Relaxed crystal structures

Al(OH)2Br·2H2O (C2/c), relaxed in r2SCAN+rVV10:
{"group": "C2/c", "cell": {"a": 9.068, "b": 13.167, "c": 5.142, "beta": 122.92}, "sites": [["Al", "4e", 0, 0.0502, 0.25], ["O", "8f", 0.1312, 0.0403, 0.6764], ["O", "8f", 0.1448, 0.1639, 0.2707], ["H", "8f", 0.0902, 0.2162, 0.1094], ["H", "8f", 0.2387, 0.0741, 0.8271], ["H", "8f", 0.2575, 0.1493, 0.2961], ["Br", "4e", 0, 0.6552, 0.25]]}

Al(OH)3 (R3c), relaxed in r2SCAN+rVV10:
{"group": "R3c", "cell": {"a": 5.021, "c": 12.982}, "sites": [["Al", "6a", 0, 0, 0], ["O", "18b", 0.3771, -0.0011, 0.2534], ["H", "18b", 0.2094, -0.1139, 0.302]]}

Al(OH)3 (R3c), relaxed in r2SCAN:
{"group": "R3c", "cell": {"a": 5.047, "c": 13.027}, "sites": [["Al", "6a", 0, 0, 0], ["O", "18b", 0.38, -0.0013, 0.2536], ["H", "18b", 0.2123, -0.1128, 0.3016]]}

Al(OH)3 (Cm), relaxed in r2SCAN+rVV10:
{"group": "Cm", "cell": {"a": 4.856, "b": 8.871, "c": 4.636, "beta": 90.33}, "sites": [["Al", "4b", 0, 0.1631, 0], ["O", "2a", 0.1421, 0, 0.2172], ["O", "2a", 0.8474, 0, 0.7782], ["O", "4b", 0.1805, 0.3159, 0.219], ["O", "4b", 0.3172, 0.1906, 0.7646], ["H", "2a", 0.3405, 0, 0.244], ["H", "2a", 0.9171, 0, 0.5814], ["H", "4b", 0.2236, 0.2772, 0.4112], ["H", "4b", 0.4436, 0.1097, 0.7226]]}

AlO(OH)·H2O (P1), relaxed in r2SCAN+rVV10:
{"group": "P1", "cell": {"a": 2.857, "b": 2.875, "c": 7.089, "alpha": 101.2, "beta": 89.27, "gamma": 119.55}, "sites": [["Al", "1a", 0, 0, 0], ["O", "1a", 0.3776, 0.7673, 0.1559], ["O", "1a", 0.6338, 0.2605, 0.8799], ["O", "1a", 0.4294, 0.7116, 0.5167], ["H", "1a", 0.4106, 0.8079, 0.2988], ["H", "1a", 0.6752, 0.5686, 0.5122], ["H", "1a", 0.521, -0.0471, 0.6484]]}

Al(OH)3 (Cc), relaxed in r2SCAN+rVV10:
{"group": "Cc", "cell": {"a": 8.426, "b": 5.041, "c": 5.092, "beta": 120.77}, "sites": [["Al", "4a", 0, 0.245, 0], ["O", "4a", 0.055, 0.076, 0.7212], ["O", "4a", 0.2459, 0.3672, 0.2418], ["O", "4a", 0.438, 0.0752, 0.7642], ["H", "4a", 0.02, 0.212, 0.5613], ["H", "4a", 0.2569, 0.4694, 0.0889], ["H", "4a", 0.3076, 0.0909, 0.6945]]}

AlO(OH)·H2O (Pc), relaxed in r2SCAN+rVV10:
{"group": "Pc", "cell": {"a": 7.19, "b": 2.877, "c": 4.963, "beta": 102.67}, "sites": [["Al", "2a", 0, 0.2496, 0], ["O", "2a", 0.1536, 0.2521, 0.381], ["O", "2a", 0.8814, 0.2509, 0.6288], ["O", "2a", 0.5132, 0.247, 0.6258], ["H", "2a", 0.2945, 0.2645, 0.4477], ["H", "2a", 0.5137, 0.0332, 0.7779], ["H", "2a", 0.6499, 0.2785, 0.6172]]}
